Relaxed structures from a DFT study of the aqueous cleavage of the B-O bond of B(OH)F-OSi(OH)3 (a cluster model of borosilicate glass) by H3PO4; 3 further explicit waters

They can include metastable forms and fragments. Learned potentials proposed many of the starting structures.

The reactants' complex (1 B, 1 F, 13 H, 12 O, 1 P and 1 Si atoms, singlet), relaxed in B3LYP-D4 in a continuum of water:
29
pbc="F F F"
O 0.869 -2.072 1.045
Si 1.219 -1.765 -0.504
O 0.021 -0.974 -1.298
O 1.517 -3.241 -1.136
O 2.534 -0.828 -0.7
B 3.35 0.196 -0.342
O 3.023 1.322 0.31
F 4.657 0.065 -0.698
O -1.871 2.135 -0.039
P -0.392 2.335 -0.276
O 0.52 1.903 0.846
O 0.052 1.653 -1.642
O -0.088 3.877 -0.549
O -2.523 -1.752 -0.774
O -2.593 0.066 1.143
O -0.324 -0.081 2.387
H 0.457 -1.363 1.605
H -0.911 -1.291 -1.179
H 1.81 -3.305 -2.057
H 2.055 1.478 0.51
H -2.333 0.953 0.623
H -2.619 -2.682 -0.507
H -0.702 4.313 -1.164
H 0.038 0.654 -1.587
H -3.182 -1.613 -1.475
H -1.784 -0.1 1.735
H -2.618 -0.669 0.457
H 0.042 0.726 1.925
H -0.224 0.059 3.341

The products' complex (1 B, 1 F, 13 H, 12 O, 1 P and 1 Si atoms, singlet), relaxed in B3LYP-D4 in a continuum of water:
29
pbc="F F F"
O 1.51 1.323 1.095
Si 2.146 -0.105 0.576
O 1.024 -1.294 0.782
O 3.422 -0.302 1.565
O 2.619 -0.073 -0.981
B -0.647 -1.14 -2.313
O 0.384 -0.127 -2.542
F -1.112 -1.681 -3.528
O -3.169 1.657 -1.391
P -2.044 0.737 -0.76
O -0.674 1.534 -0.83
O -2.457 0.47 0.643
O -1.879 -0.487 -1.677
O 0.235 1.155 3.602
O -0.986 -0.718 2.344
O -0.112 -2.145 -1.424
H 0.726 1.624 0.595
H 0.599 -1.671 -0.051
H 3.954 -1.109 1.501
H 0.42 0.156 -3.467
H -0.204 -1.034 1.777
H -0.117 1.168 -1.581
H -1.615 -0.251 1.677
H 0.78 1.404 2.822
H -0.295 1.941 3.811
H -3.045 1.876 -2.332
H -0.592 0.025 2.935
H -0.777 -2.808 -1.186
H 1.906 -0.126 -1.665

An intermediate (1 B, 1 F, 13 H, 12 O, 1 P and 1 Si atoms, singlet), relaxed in B3LYP-D4 in a continuum of water:
29
pbc="F F F"
O -1.478 -1.651 -0.888
Si -2.357 -0.292 -0.51
O -2.478 0.68 -1.806
O -3.903 -0.648 -0.13
O -1.6 0.34 0.766
B -0.413 1.1 0.972
O 0.168 0.683 2.308
F -0.653 2.481 1.055
O 1.067 -1.566 -0.269
P 1.671 -0.12 -0.507
O 0.578 0.914 -0.122
O 2.957 -0.006 0.224
O 1.883 0.082 -2.048
O 2.63 1.339 2.569
O -0.257 0.8 -3.416
O 0.312 -1.884 2.472
H -1.736 -2.184 -1.656
H -1.694 0.758 -2.401
H -4.088 -1.089 0.713
H 1.065 0.332 -2.582
H 0.116 -1.683 -0.577
H -0.39 0.244 -4.202
H 2.902 0.913 1.717
H 2.822 2.284 2.462
H 1.12 1.028 2.479
H 0.195 -0.33 2.443
H -0.123 1.698 -3.762
H 0.978 -2.193 3.106
H 0.706 -2.03 1.588

An intermediate (1 B, 1 F, 13 H, 12 O, 1 P and 1 Si atoms, singlet), relaxed in B3LYP-D4 in a continuum of water:
29
pbc="F F F"
O 0.042 -2.755 2.423
Si -0.471 -1.469 1.581
O -0.809 -0.224 2.555
O -1.682 -2.005 0.651
O 0.725 -0.925 0.505
B 1.962 0.079 0.724
O 2.717 0.079 -0.466
F 2.67 -0.462 1.8
O 0.579 3.703 0.838
P 0.299 2.205 0.363
O -1.07 1.853 0.886
O 0.511 2.081 -1.131
O 1.396 1.36 1.123
O -0.768 0.374 -2.408
O -2.615 0.238 -0.608
O 0.602 -1.863 -1.91
H 0.759 -2.657 3.067
H -0.967 0.64 2.086
H -2.165 -1.309 0.14
H 0.723 -1.333 -0.427
H 1.427 4.073 0.535
H 2.335 0.683 -1.123
H 0.118 -2.7 -2.011
H -0.26 -0.484 -2.335
H -1.592 0.267 -1.822
H -2.194 0.94 -0.042
H -3.539 0.494 -0.749
H 1.459 -1.99 -2.35
H -0.195 1.108 -1.895

An intermediate (1 B, 1 F, 13 H, 12 O, 1 P and 1 Si atoms, singlet), relaxed in B3LYP-D4 in a continuum of water:
29
pbc="F F F"
O -1.114 -1.435 -0.481
Si -2.141 -0.245 0.045
O -2.254 0.92 -1.089
O -3.675 -0.785 0.222
O -1.578 0.231 1.478
B -0.425 0.95 1.948
O 0.223 0.297 3.06
F -0.75 2.274 2.319
O 1.36 -1.193 0.243
P 1.712 0.328 0.183
O 0.559 1.149 0.758
O 3.051 0.522 0.91
O 1.981 0.785 -1.272
O 2.839 0.733 3.388
O -0.076 0.807 -2.79
O -0.807 -1.795 -3.145
H -1.088 -1.651 -1.449
H -1.495 1.028 -1.707
H -3.883 -1.351 0.98
H 1.173 0.799 -1.91
H 0.4 -1.396 -0.027
H -0.279 -0.112 -3.094
H 3.02 0.626 1.966
H 3.024 1.634 3.697
H 1.847 0.628 3.422
H 0.112 -0.663 3.023
H -0.008 1.358 -3.586
H -0.145 -2.46 -3.395
H -1.584 -1.985 -3.696

A reactant or product on its own (1 B, 1 F, 3 H, 5 O and 1 P atoms, singlet), relaxed in B3LYP-D4 in a continuum of water:
11
pbc="F F F"
O 0.736 1.454 -0.107
P 0.899 -0.001 -0.283
O 1.317 -0.516 -1.704
O 2.02 -0.707 0.557
O -0.45 -0.779 0.067
B -1.664 -0.266 0.494
O -1.924 1.032 0.71
F -2.63 -1.171 0.694
H 0.786 -0.182 -2.45
H 2.058 -0.464 1.5
H -1.147 1.598 0.522
